Relaxed structures: Ag(111) on MoO3(100) (molybdite structure)

The metal film is strained to fit the substrate, and the learned potential PET-MAD placed it. DFT then relaxed the substrate's upper half and the film's two nearest planes, with the rest of the film rigid.

The substrate's slab alone (24 Mo and 72 O atoms), relaxed in r2SCAN+rVV10:
96
Lattice="7.3532 3.9052 0 -7.3532 7.8103 0 0 0 33.4991" pbc="T T F"
O -0.921 2.086 5.5
O 2.755 2.086 5.5
O -4.598 5.991 5.5
O -0.921 5.991 5.5
O 2.755 5.991 5.5
O -0.921 9.896 5.5
Mo -0.921 2.25 7.159
Mo 2.756 2.25 7.159
Mo -4.598 6.155 7.159
Mo -0.921 6.155 7.159
Mo 2.756 6.155 7.159
Mo -0.921 10.06 7.159
O -0.921 3.985 7.38
O 2.755 3.985 7.38
O 6.432 3.985 7.38
O -4.598 7.89 7.38
O -0.921 7.89 7.38
O 2.755 7.89 7.38
O 0.917 1.951 7.696
O -2.76 5.856 7.696
O 0.917 5.856 7.696
O 4.594 5.856 7.696
O -2.759 9.761 7.696
O 0.917 9.761 7.696
O -0.921 1.953 9.528
O 2.756 1.953 9.528
O -4.597 5.858 9.528
O -0.921 5.858 9.528
O 2.756 5.858 9.528
O -0.921 9.764 9.528
O -2.759 3.826 9.838
O 0.918 3.826 9.838
O 4.594 3.826 9.838
O -6.436 7.731 9.838
O -2.759 7.731 9.838
O 0.918 7.731 9.838
Mo 0.918 1.65 10.062
Mo -2.759 5.555 10.062
Mo 0.918 5.555 10.062
Mo 4.594 5.555 10.062
Mo -2.759 9.46 10.062
Mo 0.918 9.46 10.062
O 0.919 1.818 11.723
O -2.758 5.723 11.723
O 0.919 5.723 11.723
O 4.596 5.723 11.723
O -2.758 9.628 11.723
O 0.919 9.628 11.723
O -0.919 3.771 12.405
O 2.757 3.77 12.405
O 6.434 3.771 12.405
O -4.596 7.676 12.405
O -0.919 7.676 12.405
O 2.757 7.676 12.405
Mo -0.921 3.602 14.065
Mo 2.756 3.602 14.065
Mo 6.433 3.602 14.065
Mo -4.597 7.507 14.065
Mo -0.921 7.507 14.065
Mo 2.756 7.507 14.065
O -0.921 1.872 14.288
O 2.756 1.872 14.288
O -4.598 5.777 14.288
O -0.921 5.777 14.288
O 2.756 5.777 14.288
O -0.921 9.682 14.288
O -2.759 3.905 14.599
O 0.917 3.905 14.599
O 4.594 3.905 14.599
O -6.436 7.81 14.599
O -2.759 7.81 14.599
O 0.917 7.81 14.599
O -0.921 3.903 16.427
O 2.755 3.903 16.427
O 6.432 3.903 16.427
O -4.598 7.809 16.427
O -0.922 7.809 16.427
O 2.755 7.809 16.427
O 0.917 2.033 16.744
O -2.76 5.939 16.744
O 0.917 5.939 16.744
O 4.593 5.939 16.744
O -2.76 9.844 16.744
O 0.917 9.844 16.744
Mo -2.76 4.203 16.965
Mo 0.917 4.203 16.965
Mo 4.593 4.203 16.965
Mo -6.437 8.108 16.965
Mo -2.76 8.108 16.965
Mo 0.917 8.108 16.965
O -2.76 4.04 18.621
O 0.917 4.04 18.621
O 4.593 4.04 18.621
O -6.437 7.945 18.621
O -2.76 7.945 18.621
O 0.917 7.945 18.621

The strained film alone (48 Ag atoms), relaxed in r2SCAN+rVV10:
48
Lattice="7.3532 3.9052 0 -7.3532 7.8103 0 0 0 33.4991" pbc="T T F"
Ag 1.068 1.548 20.93
Ag 3.519 2.85 20.93
Ag -1.383 3.175 20.93
Ag 5.97 4.151 20.93
Ag 1.068 4.477 20.93
Ag -3.835 4.802 20.93
Ag 3.519 5.779 20.93
Ag -1.383 6.104 20.93
Ag 1.068 7.406 20.93
Ag -3.835 7.731 20.93
Ag -1.384 9.033 20.93
Ag 1.068 10.335 20.93
Ag -0.6 1.728 23.271
Ag 1.851 3.029 23.271
Ag -3.051 3.355 23.271
Ag 4.302 4.331 23.271
Ag -0.6 4.657 23.271
Ag 1.851 5.958 23.271
Ag -3.051 6.284 23.271
Ag -0.6 7.585 23.271
Ag -5.502 7.911 23.271
Ag 1.851 8.887 23.271
Ag -3.051 9.213 23.271
Ag -0.6 10.514 23.271
Ag 0.18 0.289 25.593
Ag 2.631 1.591 25.593
Ag 5.082 2.893 25.593
Ag 0.18 3.218 25.593
Ag 2.631 4.52 25.593
Ag -2.271 4.845 25.593
Ag 5.082 5.821 25.593
Ag 0.18 6.147 25.593
Ag -4.722 6.472 25.593
Ag 2.631 7.449 25.593
Ag -2.271 7.774 25.593
Ag 0.18 9.076 25.593
Ag 0.997 1.699 27.945
Ag 3.448 3.001 27.945
Ag -1.454 3.326 27.945
Ag 5.899 4.303 27.945
Ag 0.997 4.628 27.945
Ag -3.905 4.954 27.945
Ag 3.448 5.93 27.945
Ag -1.454 6.255 27.945
Ag 0.997 7.557 27.945
Ag -3.905 7.882 27.945
Ag -1.454 9.184 27.945
Ag 0.997 10.486 27.945
